Relaxed structures from a DFT study of the etch step (*Ge)2(*GeBr)GeBr + Br2(g) → (*Ge)2GeBr2 + *GeBr2 (Br2 breaking the Ge-Ge dimer bond) on Ge(100)-(2×1), with one Br on each dimer atom

They can include metastable forms, forms that only their symmetry keeps from distorting, and reference structures, such as a clean host or a free molecule. Many lattices were held, and may come from another functional. Learned potentials proposed many of the starting structures, and made any amorphous part.

A slab (8 Br, 56 Ge and 16 H atoms), relaxed in r2SCAN+rVV10 with the first 32 atoms held:
80
Lattice="11.3135 0 0 0 11.3135 0 0 0 25" pbc="T T F"
H 3.677 0.849 6.007
H 9.331 0.846 6
H 4.808 1.98 6.007
H 10.467 1.982 6
H 0.846 3.674 6
H 6.505 3.677 6.007
H 1.982 4.811 6
H 7.637 4.808 6.007
H 3.674 6.503 6
H 9.334 6.505 6.007
H 4.811 7.639 6
H 10.465 7.637 6.007
H 0.849 9.334 6.007
H 6.503 9.331 6
H 1.98 10.465 6.007
H 7.639 10.467 6
Ge 2.828 0 6.937
Ge 8.485 0 6.937
Ge 0 2.828 6.937
Ge 5.657 2.828 6.937
Ge 2.828 5.657 6.937
Ge 8.485 5.657 6.937
Ge 0 8.485 6.937
Ge 5.657 8.485 6.937
Ge 1.414 1.414 8.352
Ge 7.071 1.414 8.352
Ge 4.243 4.243 8.352
Ge 9.899 4.243 8.352
Ge 1.414 7.071 8.352
Ge 7.071 7.071 8.352
Ge 4.243 9.899 8.352
Ge 9.899 9.899 8.352
Ge 11.293 0.02 9.763
Ge 2.807 2.849 9.764
Ge 8.507 2.808 9.763
Ge 0.02 5.636 9.763
Ge 5.637 5.677 9.763
Ge 2.849 8.465 9.763
Ge 8.465 8.505 9.764
Ge 5.678 11.292 9.763
Ge 4.244 1.415 11.103
Ge 7.072 4.243 11.103
Ge 9.899 7.07 11.104
Ge 1.414 9.899 11.103
Ge 9.9 1.415 11.254
Ge 1.414 4.243 11.255
Ge 4.243 7.07 11.254
Ge 7.072 9.899 11.255
Ge 2.83 0 12.48
Ge 5.658 2.829 12.481
Ge 8.485 5.656 12.483
Ge 0 8.484 12.482
Ge 8.486 0.001 12.713
Ge 0 2.829 12.713
Ge 2.829 5.655 12.713
Ge 5.657 8.485 12.713
Ge 1.477 1.35 14.026
Ge 7.008 1.476 14.029
Ge 4.307 4.179 14.03
Ge 9.836 4.304 14.03
Ge 7.133 7.006 14.03
Ge 1.351 7.132 14.028
Ge 9.962 9.836 14.029
Ge 4.179 9.962 14.028
Ge 5.134 0.522 15.286
Ge 3.349 2.306 15.285
Ge 7.965 3.347 15.289
Ge 6.181 5.132 15.288
Ge 10.791 6.178 15.286
Ge 9.007 7.963 15.286
Ge 2.305 9.006 15.284
Ge 0.522 10.791 15.284
Br 11.303 0.013 17.461
Br 2.8 2.843 17.457
Br 8.509 2.801 17.46
Br 0.018 5.642 17.461
Br 5.644 5.668 17.465
Br 2.849 8.464 17.456
Br 8.458 8.501 17.458
Br 5.67 11.301 17.462

A slab (10 Br, 56 Ge and 16 H atoms), relaxed in r2SCAN+rVV10 with the first 32 atoms held:
82
Lattice="11.3135 0 0 0 11.3135 0 0 0 30" pbc="T T F"
H 3.677 0.849 6.007
H 9.331 0.846 6
H 4.808 1.98 6.007
H 10.467 1.982 6
H 0.846 3.674 6
H 6.505 3.677 6.007
H 1.982 4.811 6
H 7.637 4.808 6.007
H 3.674 6.503 6
H 9.334 6.505 6.007
H 4.811 7.639 6
H 10.465 7.637 6.007
H 0.849 9.334 6.007
H 6.503 9.331 6
H 1.98 10.465 6.007
H 7.639 10.467 6
Ge 2.828 0 6.937
Ge 8.485 0 6.937
Ge 0 2.828 6.937
Ge 5.657 2.828 6.937
Ge 2.828 5.657 6.937
Ge 8.485 5.657 6.937
Ge 0 8.485 6.937
Ge 5.657 8.485 6.937
Ge 1.414 1.414 8.352
Ge 7.071 1.414 8.352
Ge 4.243 4.243 8.352
Ge 9.899 4.243 8.352
Ge 1.414 7.071 8.352
Ge 7.071 7.071 8.352
Ge 4.243 9.899 8.352
Ge 9.899 9.899 8.352
Ge 11.293 0.02 9.761
Ge 2.807 2.85 9.765
Ge 8.507 2.807 9.764
Ge 0.019 5.638 9.762
Ge 5.638 5.676 9.76
Ge 2.848 8.466 9.764
Ge 8.465 8.506 9.766
Ge 5.677 11.292 9.76
Ge 4.242 1.409 11.1
Ge 7.072 4.243 11.101
Ge 9.902 7.072 11.106
Ge 1.412 9.901 11.102
Ge 9.902 1.414 11.256
Ge 1.414 4.247 11.254
Ge 4.247 7.072 11.252
Ge 7.071 9.903 11.256
Ge 5.658 2.824 12.474
Ge 8.486 5.655 12.481
Ge 0.001 8.489 12.485
Ge 2.83 11.31 12.482
Ge 8.489 0 12.717
Ge 0.001 2.831 12.713
Ge 2.829 5.663 12.709
Ge 5.659 8.487 12.714
Ge 1.483 1.355 14.027
Ge 7.011 1.482 14.028
Ge 4.302 4.173 14.013
Ge 9.844 4.313 14.031
Ge 7.146 7.015 14.028
Ge 1.363 7.145 14.028
Ge 9.961 9.833 14.038
Ge 4.182 9.962 14.031
Ge 5.141 0.522 15.282
Ge 3.357 2.305 15.291
Ge 7.951 3.373 15.278
Ge 6.159 5.151 15.266
Ge 10.811 6.181 15.281
Ge 9.017 7.956 15.308
Ge 2.304 9.021 15.296
Ge 0.519 10.803 15.284
Br 0.091 5.596 17.427
Br 5.52 5.719 17.398
Br 5.696 11.264 17.445
Br 11.277 0.036 17.453
Br 2.839 2.805 17.478
Br 8.464 2.774 17.467
Br 8.497 8.436 17.498
Br 2.811 8.51 17.484
Br 8.407 5.047 19.689
Br 8.394 6.762 21.235

A slab (10 Br, 56 Ge and 16 H atoms), relaxed in r2SCAN+rVV10 with the first 32 atoms held:
82
Lattice="11.3135 0 0 0 11.3135 0 0 0 30" pbc="T T F"
H 3.677 0.849 6.007
H 9.331 0.846 6
H 4.808 1.98 6.007
H 10.467 1.982 6
H 0.846 3.674 6
H 6.505 3.677 6.007
H 1.982 4.811 6
H 7.637 4.808 6.007
H 3.674 6.503 6
H 9.334 6.505 6.007
H 4.811 7.639 6
H 10.465 7.637 6.007
H 0.849 9.334 6.007
H 6.503 9.331 6
H 1.98 10.465 6.007
H 7.639 10.467 6
Ge 2.828 0 6.937
Ge 8.485 0 6.937
Ge 0 2.828 6.937
Ge 5.657 2.828 6.937
Ge 2.828 5.657 6.937
Ge 8.485 5.657 6.937
Ge 0 8.485 6.937
Ge 5.657 8.485 6.937
Ge 1.414 1.414 8.352
Ge 7.071 1.414 8.352
Ge 4.243 4.243 8.352
Ge 9.899 4.243 8.352
Ge 1.414 7.071 8.352
Ge 7.071 7.071 8.352
Ge 4.243 9.899 8.352
Ge 9.899 9.899 8.352
Ge 11.303 0.01 9.778
Ge 2.805 2.846 9.763
Ge 8.516 2.798 9.757
Ge 0.021 5.639 9.759
Ge 5.624 5.689 9.757
Ge 2.84 8.473 9.774
Ge 8.47 8.509 9.762
Ge 5.674 11.292 9.757
Ge 4.22 1.39 11.1
Ge 7.074 4.247 11.061
Ge 9.928 7.096 11.102
Ge 1.416 9.898 11.149
Ge 1.408 4.242 11.248
Ge 7.074 9.906 11.243
Ge 9.906 1.41 11.263
Ge 4.231 7.078 11.262
Ge 5.646 2.836 12.411
Ge 8.478 5.675 12.416
Ge 2.826 -0.001 12.547
Ge 0.008 8.487 12.552
Ge 0.014 2.821 12.723
Ge 2.803 5.66 12.712
Ge 5.655 8.509 12.702
Ge 8.495 11.301 12.717
Ge 6.931 1.455 13.942
Ge 4.289 4.142 13.947
Ge 9.863 4.393 13.946
Ge 7.163 7.025 13.95
Ge 1.459 1.35 14.109
Ge 1.372 7.124 14.111
Ge 4.195 9.946 14.091
Ge 9.963 9.855 14.101
Ge 8.316 3.004 15.205
Ge 5.937 5.37 15.238
Ge 5.134 0.538 15.323
Ge 3.359 2.327 15.306
Ge 10.769 6.194 15.333
Ge 8.976 7.962 15.304
Ge 2.33 9.002 15.376
Ge 0.549 10.756 15.379
Br 9.652 1.679 16.482
Br 4.636 6.633 16.652
Br 7.164 4.137 17.08
Br 5.859 0.179 17.472
Br 2.917 2.959 17.474
Br 11.145 5.483 17.484
Br 8.305 8.389 17.462
Br 2.683 8.769 17.66
Br 0.231 10.977 17.677
Br 8.136 3.128 19.375

A slab (10 Br, 56 Ge and 16 H atoms), relaxed in r2SCAN+rVV10 with the first 32 atoms held:
82
Lattice="11.3135 0 0 0 11.3135 0 0 0 30" pbc="T T F"
H 3.677 0.849 6.007
H 9.331 0.846 6
H 4.808 1.98 6.007
H 10.467 1.982 6
H 0.846 3.674 6
H 6.505 3.677 6.007
H 1.982 4.811 6
H 7.637 4.808 6.007
H 3.674 6.503 6
H 9.334 6.505 6.007
H 4.811 7.639 6
H 10.465 7.637 6.007
H 0.849 9.334 6.007
H 6.503 9.331 6
H 1.98 10.465 6.007
H 7.639 10.467 6
Ge 2.828 0 6.937
Ge 8.485 0 6.937
Ge 0 2.828 6.937
Ge 5.657 2.828 6.937
Ge 2.828 5.657 6.937
Ge 8.485 5.657 6.937
Ge 0 8.485 6.937
Ge 5.657 8.485 6.937
Ge 1.414 1.414 8.352
Ge 7.071 1.414 8.352
Ge 4.243 4.243 8.352
Ge 9.899 4.243 8.352
Ge 1.414 7.071 8.352
Ge 7.071 7.071 8.352
Ge 4.243 9.899 8.352
Ge 9.899 9.899 8.352
Ge 11.306 0.008 9.779
Ge 2.806 2.84 9.763
Ge 8.516 2.795 9.757
Ge 0.019 5.643 9.758
Ge 5.626 5.69 9.756
Ge 2.84 8.476 9.776
Ge 8.462 8.509 9.761
Ge 5.676 11.297 9.76
Ge 4.223 1.389 11.109
Ge 7.068 4.239 11.058
Ge 9.916 7.096 11.099
Ge 1.409 4.242 11.236
Ge 1.418 9.899 11.156
Ge 7.07 9.906 11.249
Ge 9.902 1.401 11.263
Ge 4.238 7.087 11.261
Ge 5.638 2.85 12.424
Ge 8.481 5.656 12.414
Ge 11.296 8.498 12.545
Ge 2.844 11.298 12.56
Ge 0.014 2.82 12.705
Ge 2.806 5.66 12.691
Ge 5.655 8.512 12.721
Ge 8.49 11.297 12.73
Ge 6.908 1.445 13.945
Ge 9.853 4.361 13.948
Ge 7.182 7.026 13.944
Ge 4.29 4.175 13.96
Ge 1.478 1.367 14.079
Ge 1.343 7.105 14.057
Ge 4.188 9.925 14.143
Ge 9.968 9.869 14.133
Ge 8.312 2.957 15.22
Ge 5.111 0.544 15.343
Ge 3.358 2.357 15.306
Ge 5.944 5.409 15.255
Ge 10.772 6.157 15.323
Ge 9.002 7.951 15.311
Ge 2.269 8.946 15.358
Ge 0.594 10.797 15.369
Br 9.58 1.58 16.511
Br 4.785 6.781 16.698
Br 7.167 4.142 17.074
Br 2.997 3.115 17.449
Br 5.803 0.163 17.5
Br 11.048 5.334 17.451
Br 8.412 8.422 17.485
Br 2.214 8.345 17.602
Br 0.639 11.303 17.645
Br 8.166 3.135 19.367

A slab (10 Br, 56 Ge and 16 H atoms), relaxed in r2SCAN+rVV10 with the first 32 atoms held:
82
Lattice="11.3135 0 0 0 11.3135 0 0 0 30" pbc="T T F"
H 3.677 0.849 6.007
H 9.331 0.846 6
H 4.808 1.98 6.007
H 10.467 1.982 6
H 0.846 3.674 6
H 6.505 3.677 6.007
H 1.982 4.811 6
H 7.637 4.808 6.007
H 3.674 6.503 6
H 9.334 6.505 6.007
H 4.811 7.639 6
H 10.465 7.637 6.007
H 0.849 9.334 6.007
H 6.503 9.331 6
H 1.98 10.465 6.007
H 7.639 10.467 6
Ge 2.828 0 6.937
Ge 8.485 0 6.937
Ge 0 2.828 6.937
Ge 5.657 2.828 6.937
Ge 2.828 5.657 6.937
Ge 8.485 5.657 6.937
Ge 0 8.485 6.937
Ge 5.657 8.485 6.937
Ge 1.414 1.414 8.352
Ge 7.071 1.414 8.352
Ge 4.243 4.243 8.352
Ge 9.899 4.243 8.352
Ge 1.414 7.071 8.352
Ge 7.071 7.071 8.352
Ge 4.243 9.899 8.352
Ge 9.899 9.899 8.352
Ge 11.294 0.019 9.761
Ge 8.507 2.807 9.766
Ge 2.806 2.85 9.764
Ge 0.021 5.637 9.762
Ge 5.638 5.675 9.762
Ge 2.85 8.463 9.764
Ge 8.465 8.505 9.764
Ge 5.676 11.295 9.761
Ge 4.241 1.413 11.101
Ge 7.071 4.244 11.104
Ge 9.901 7.069 11.103
Ge 1.41 9.897 11.101
Ge 9.903 1.412 11.256
Ge 1.413 4.243 11.257
Ge 4.245 7.067 11.254
Ge 7.07 9.902 11.251
Ge 5.654 2.829 12.48
Ge 8.488 5.656 12.482
Ge -0.001 8.484 12.484
Ge 2.825 11.311 12.477
Ge 8.486 -0.001 12.713
Ge 0.002 2.828 12.718
Ge 2.828 5.656 12.715
Ge 5.659 8.484 12.708
Ge 1.483 1.35 14.033
Ge 7.013 1.484 14.025
Ge 4.308 4.18 14.033
Ge 9.833 4.303 14.034
Ge 7.139 7.012 14.024
Ge 1.353 7.135 14.033
Ge 9.96 9.835 14.032
Ge 4.172 9.954 14.018
Ge 5.155 0.495 15.273
Ge 3.375 2.287 15.286
Ge 7.952 3.359 15.295
Ge 6.175 5.149 15.28
Ge 10.795 6.173 15.285
Ge 9.012 7.957 15.293
Ge 2.304 9.008 15.295
Ge 0.52 10.791 15.284
Br 11.273 0.034 17.449
Br 5.594 5.743 17.423
Br 5.719 11.162 17.406
Br 2.772 2.809 17.472
Br 8.428 2.83 17.482
Br 0.021 5.619 17.457
Br 2.808 8.488 17.481
Br 8.505 8.461 17.481
Br 5.05 2.761 19.676
Br 6.761 2.797 21.227

A slab (10 Br, 56 Ge and 16 H atoms), relaxed in r2SCAN+rVV10 with the first 32 atoms held:
82
Lattice="11.3135 0 0 0 11.3135 0 0 0 30" pbc="T T F"
H 3.677 0.849 6.007
H 9.331 0.846 6
H 4.808 1.98 6.007
H 10.467 1.982 6
H 0.846 3.674 6
H 6.505 3.677 6.007
H 1.982 4.811 6
H 7.637 4.808 6.007
H 3.674 6.503 6
H 9.334 6.505 6.007
H 4.811 7.639 6
H 10.465 7.637 6.007
H 0.849 9.334 6.007
H 6.503 9.331 6
H 1.98 10.465 6.007
H 7.639 10.467 6
Ge 2.828 0 6.937
Ge 8.485 0 6.937
Ge 0 2.828 6.937
Ge 5.657 2.828 6.937
Ge 2.828 5.657 6.937
Ge 8.485 5.657 6.937
Ge 0 8.485 6.937
Ge 5.657 8.485 6.937
Ge 1.414 1.414 8.352
Ge 7.071 1.414 8.352
Ge 4.243 4.243 8.352
Ge 9.899 4.243 8.352
Ge 1.414 7.071 8.352
Ge 7.071 7.071 8.352
Ge 4.243 9.899 8.352
Ge 9.899 9.899 8.352
Ge 11.296 0.018 9.765
Ge 2.807 2.85 9.761
Ge 8.505 2.809 9.763
Ge 0.021 5.636 9.764
Ge 5.637 5.677 9.764
Ge 2.85 8.464 9.764
Ge 8.465 8.505 9.761
Ge 5.676 11.294 9.763
Ge 4.239 1.415 11.101
Ge 7.071 4.242 11.105
Ge 9.901 7.074 11.102
Ge 1.419 9.9 11.106
Ge 9.901 1.417 11.253
Ge 1.416 4.243 11.255
Ge 4.241 7.071 11.256
Ge 7.073 9.898 11.252
Ge 2.829 0.003 12.487
Ge 5.651 2.829 12.478
Ge 8.485 5.661 12.48
Ge 0.003 8.485 12.482
Ge 8.488 0 12.707
Ge 0.004 2.829 12.715
Ge 2.827 5.656 12.718
Ge 5.655 8.487 12.712
Ge 1.479 1.353 14.036
Ge 7.003 1.473 14.017
Ge 4.31 4.182 14.034
Ge 9.837 4.309 14.027
Ge 7.129 7.005 14.028
Ge 1.349 7.134 14.036
Ge 9.97 9.844 14.025
Ge 4.183 9.965 14.032
Ge 5.137 0.525 15.294
Ge 3.354 2.309 15.288
Ge 7.966 3.339 15.265
Ge 6.189 5.129 15.294
Ge 10.771 6.196 15.288
Ge 8.988 7.988 15.28
Ge 2.312 9.006 15.287
Ge 0.528 10.79 15.297
Br 8.541 2.729 17.404
Br 2.879 8.441 17.449
Br 8.43 8.593 17.427
Br 5.648 0.009 17.48
Br 2.808 2.866 17.458
Br 5.699 5.646 17.481
Br 0.04 5.67 17.48
Br 0.021 11.306 17.483
Br 9.077 5.639 19.696
Br 7.388 5.485 21.263

A slab (10 Br, 56 Ge and 16 H atoms), relaxed in r2SCAN+rVV10 with the first 32 atoms held:
82
Lattice="11.3135 0 0 0 11.3135 0 0 0 30" pbc="T T F"
H 3.677 0.849 6.007
H 9.331 0.846 6
H 4.808 1.98 6.007
H 10.467 1.982 6
H 0.846 3.674 6
H 6.505 3.677 6.007
H 1.982 4.811 6
H 7.637 4.808 6.007
H 3.674 6.503 6
H 9.334 6.505 6.007
H 4.811 7.639 6
H 10.465 7.637 6.007
H 0.849 9.334 6.007
H 6.503 9.331 6
H 1.98 10.465 6.007
H 7.639 10.467 6
Ge 2.828 0 6.937
Ge 8.485 0 6.937
Ge 0 2.828 6.937
Ge 5.657 2.828 6.937
Ge 2.828 5.657 6.937
Ge 8.485 5.657 6.937
Ge 0 8.485 6.937
Ge 5.657 8.485 6.937
Ge 1.414 1.414 8.352
Ge 7.071 1.414 8.352
Ge 4.243 4.243 8.352
Ge 9.899 4.243 8.352
Ge 1.414 7.071 8.352
Ge 7.071 7.071 8.352
Ge 4.243 9.899 8.352
Ge 9.899 9.899 8.352
Ge 11.292 0.022 9.761
Ge 2.807 2.849 9.764
Ge 8.506 2.807 9.765
Ge 0.019 5.637 9.763
Ge 5.638 5.677 9.76
Ge 2.848 8.466 9.764
Ge 8.465 8.506 9.766
Ge 5.676 11.293 9.762
Ge 4.24 1.411 11.101
Ge 7.069 4.242 11.101
Ge 9.898 7.069 11.106
Ge 1.41 9.901 11.101
Ge 9.901 1.413 11.256
Ge 1.412 4.243 11.254
Ge 4.247 7.072 11.251
Ge 7.071 9.902 11.256
Ge 5.656 2.824 12.477
Ge 8.482 5.652 12.484
Ge 11.311 8.488 12.481
Ge 2.826 11.312 12.482
Ge 8.488 -0.001 12.718
Ge 0.001 2.826 12.715
Ge 2.832 5.657 12.706
Ge 5.66 8.485 12.715
Ge 1.48 1.351 14.033
Ge 7.009 1.481 14.03
Ge 4.303 4.174 14.02
Ge 9.84 4.306 14.03
Ge 7.143 7.012 14.035
Ge 1.362 7.141 14.018
Ge 9.96 9.831 14.038
Ge 4.181 9.963 14.027
Ge 5.138 0.52 15.283
Ge 3.355 2.304 15.292
Ge 7.951 3.368 15.284
Ge 6.161 5.147 15.278
Ge 10.813 6.175 15.274
Ge 9.019 7.951 15.307
Ge 2.307 9.012 15.29
Ge 0.521 10.792 15.286
Br 0.097 5.585 17.415
Br 5.545 5.691 17.424
Br 5.691 11.265 17.447
Br 11.286 0.013 17.46
Br 2.833 2.807 17.478
Br 8.473 2.76 17.467
Br 8.501 8.428 17.499
Br 2.823 8.494 17.474
Br 8.467 5.001 19.707
Br 8.566 6.667 21.303

A slab (10 Br, 56 Ge and 16 H atoms), relaxed in r2SCAN+rVV10 with the first 32 atoms held:
82
Lattice="11.3135 0 0 0 11.3135 0 0 0 30" pbc="T T F"
H 3.677 0.849 6.007
H 9.331 0.846 6
H 4.808 1.98 6.007
H 10.467 1.982 6
H 0.846 3.674 6
H 6.505 3.677 6.007
H 1.982 4.811 6
H 7.637 4.808 6.007
H 3.674 6.503 6
H 9.334 6.505 6.007
H 4.811 7.639 6
H 10.465 7.637 6.007
H 0.849 9.334 6.007
H 6.503 9.331 6
H 1.98 10.465 6.007
H 7.639 10.467 6
Ge 2.828 0 6.937
Ge 8.485 0 6.937
Ge 0 2.828 6.937
Ge 5.657 2.828 6.937
Ge 2.828 5.657 6.937
Ge 8.485 5.657 6.937
Ge 0 8.485 6.937
Ge 5.657 8.485 6.937
Ge 1.414 1.414 8.352
Ge 7.071 1.414 8.352
Ge 4.243 4.243 8.352
Ge 9.899 4.243 8.352
Ge 1.414 7.071 8.352
Ge 7.071 7.071 8.352
Ge 4.243 9.899 8.352
Ge 9.899 9.899 8.352
Ge 5.665 0.001 9.748
Ge 8.477 8.483 9.748
Ge 11.293 0.021 9.759
Ge 2.8 2.847 9.785
Ge 8.51 2.814 9.763
Ge 0.027 5.639 9.783
Ge 5.634 5.668 9.761
Ge 2.853 8.46 9.758
Ge 4.235 1.407 11.131
Ge 7.073 4.242 11.107
Ge 9.91 7.078 11.13
Ge 1.418 9.899 11.086
Ge 9.91 1.431 11.248
Ge 4.237 7.054 11.247
Ge 7.073 9.901 11.174
Ge 1.413 4.245 11.303
Ge 2.779 0.007 12.499
Ge 5.719 2.778 12.496
Ge 8.428 5.706 12.496
Ge 0.053 8.48 12.498
Ge 5.614 8.56 12.626
Ge 8.529 11.243 12.629
Ge 11.247 2.869 12.772
Ge 2.894 5.62 12.769
Ge 7.164 7.234 13.947
Ge 6.983 1.257 13.955
Ge 4.094 9.902 14.021
Ge 10.052 9.9 14.019
Ge 1.486 1.422 14.056
Ge 4.467 4.145 14.075
Ge 9.676 4.343 14.084
Ge 1.346 7.068 14.06
Ge 5.076 0.4 15.288
Ge 3.409 2.306 15.318
Ge 10.735 6.186 15.32
Ge 9.067 8.087 15.285
Ge 2.225 8.959 15.334
Ge 0.603 10.851 15.333
Ge 8.147 2.818 15.384
Ge 5.991 5.676 15.367
Br 9.761 1.906 16.71
Br 4.368 6.59 16.684
Br 6.349 2.821 16.995
Br 7.777 5.668 16.99
Br 8.731 9.039 17.368
Br 5.404 10.764 17.374
Br 2.819 2.929 17.462
Br 11.309 5.571 17.47
Br 2.238 8.511 17.629
Br 0.587 11.298 17.627

A slab (10 Br, 56 Ge and 16 H atoms), relaxed in r2SCAN+rVV10 with the first 32 atoms held:
82
Lattice="11.3135 0 0 0 11.3135 0 0 0 30" pbc="T T F"
H 3.677 0.849 6.007
H 9.331 0.846 6
H 4.808 1.98 6.007
H 10.467 1.982 6
H 0.846 3.674 6
H 6.505 3.677 6.007
H 1.982 4.811 6
H 7.637 4.808 6.007
H 3.674 6.503 6
H 9.334 6.505 6.007
H 4.811 7.639 6
H 10.465 7.637 6.007
H 0.849 9.334 6.007
H 6.503 9.331 6
H 1.98 10.465 6.007
H 7.639 10.467 6
Ge 2.828 0 6.937
Ge 8.485 0 6.937
Ge 0 2.828 6.937
Ge 5.657 2.828 6.937
Ge 2.828 5.657 6.937
Ge 8.485 5.657 6.937
Ge 0 8.485 6.937
Ge 5.657 8.485 6.937
Ge 1.414 1.414 8.352
Ge 7.071 1.414 8.352
Ge 4.243 4.243 8.352
Ge 9.899 4.243 8.352
Ge 1.414 7.071 8.352
Ge 7.071 7.071 8.352
Ge 4.243 9.899 8.352
Ge 9.899 9.899 8.352
Ge 2.828 2.839 9.747
Ge 11.311 5.651 9.749
Ge 11.293 0.019 9.761
Ge 8.501 2.801 9.761
Ge 5.645 5.681 9.762
Ge 2.853 8.461 9.759
Ge 8.467 8.511 9.784
Ge 5.675 11.286 9.782
Ge 4.231 1.403 11.126
Ge 7.073 4.24 11.103
Ge 9.907 7.082 11.134
Ge 1.417 9.896 11.089
Ge 1.413 4.245 11.174
Ge 4.261 7.081 11.249
Ge 9.882 1.403 11.251
Ge 7.07 9.9 11.302
Ge 5.608 2.882 12.487
Ge 8.533 5.597 12.495
Ge 11.311 8.536 12.504
Ge 2.833 11.265 12.5
Ge 0.071 2.788 12.626
Ge 2.754 5.705 12.626
Ge 8.444 0.064 12.773
Ge 5.693 8.423 12.774
Ge 4.082 4.147 13.936
Ge 1.411 1.264 14.018
Ge 10.062 4.339 13.952
Ge 1.418 7.226 14.028
Ge 6.965 1.637 14.08
Ge 7.165 6.845 14.078
Ge 9.895 9.829 14.063
Ge 4.247 9.979 14.065
Ge 5.121 0.592 15.329
Ge 3.219 2.258 15.281
Ge 10.916 6.244 15.291
Ge 9.006 7.904 15.317
Ge 2.36 9.096 15.342
Ge 0.466 10.717 15.344
Ge 8.502 3.162 15.366
Ge 5.63 5.319 15.365
Br 9.418 1.537 16.677
Br 4.692 6.943 16.661
Br 5.632 3.548 16.999
Br 8.493 4.941 16.993
Br 2.245 2.631 17.347
Br 0.524 5.93 17.391
Br 5.723 0.023 17.484
Br 8.389 8.49 17.465
Br 2.804 9.069 17.638
Br 0.035 10.752 17.642

A slab (10 Br, 56 Ge and 16 H atoms), relaxed in r2SCAN+rVV10 with the first 32 atoms held:
82
Lattice="11.3135 0 0 0 11.3135 0 0 0 30" pbc="T T F"
H 3.677 0.848 6.007
H 9.331 0.846 6
H 4.808 1.98 6.007
H 10.467 1.982 6
H 0.846 3.674 6
H 6.505 3.677 6.007
H 1.982 4.811 6
H 7.637 4.808 6.007
H 3.674 6.503 6
H 9.334 6.505 6.007
H 4.811 7.639 6
H 10.465 7.637 6.007
H 0.848 9.334 6.007
H 6.503 9.331 6
H 1.98 10.465 6.007
H 7.639 10.467 6
Ge 2.828 0 6.937
Ge 8.485 0 6.937
Ge 0 2.828 6.937
Ge 5.657 2.828 6.937
Ge 2.828 5.657 6.937
Ge 8.485 5.657 6.937
Ge 0 8.485 6.937
Ge 5.657 8.485 6.937
Ge 1.414 1.414 8.352
Ge 7.071 1.414 8.352
Ge 4.243 4.243 8.352
Ge 9.899 4.243 8.352
Ge 1.414 7.071 8.352
Ge 7.071 7.071 8.352
Ge 4.243 9.899 8.352
Ge 9.899 9.899 8.352
Ge 11.31 5.656 9.75
Ge 11.29 0.023 9.772
Ge 2.815 2.847 9.765
Ge 8.512 2.797 9.754
Ge 5.639 5.688 9.769
Ge 2.837 8.478 9.762
Ge 8.475 8.478 9.793
Ge 5.683 11.292 9.753
Ge 4.263 1.406 11.104
Ge 7.094 4.242 11.083
Ge 1.402 9.897 11.119
Ge 1.389 4.264 11.198
Ge 9.908 7.042 11.177
Ge 4.241 7.103 11.247
Ge 7.075 9.908 11.248
Ge 9.877 1.405 11.267
Ge 5.689 2.848 12.463
Ge 11.284 8.527 12.542
Ge 2.863 11.289 12.479
Ge 8.529 5.531 12.557
Ge 2.753 5.717 12.639
Ge 0.004 2.853 12.665
Ge 5.658 8.513 12.721
Ge 8.442 0.008 12.75
Ge 4.179 4.159 13.844
Ge 1.464 1.359 13.93
Ge 7.194 7.01 13.958
Ge 6.955 1.502 14.085
Ge 1.338 7.165 14.061
Ge 9.913 9.872 14.13
Ge 4.171 9.963 14.103
Ge 9.885 4.173 14.179
Ge 5.659 5.547 15.146
Ge 3.267 2.368 15.22
Ge 5.035 0.592 15.337
Ge 10.825 6.163 15.339
Ge 9.007 7.91 15.328
Ge 0.542 10.864 15.263
Ge 2.255 9.06 15.358
Ge 8.567 2.572 15.676
Br 8.573 0.24 16.47
Br 4.505 6.864 16.617
Br 6.602 4.065 16.773
Br 2.773 3.28 17.283
Br 0.494 0.383 17.416
Br 0.257 6.104 17.522
Br 8.279 8.203 17.503
Br 5.258 0.176 17.597
Br 9.655 3.241 17.678
Br 2.472 8.937 17.678
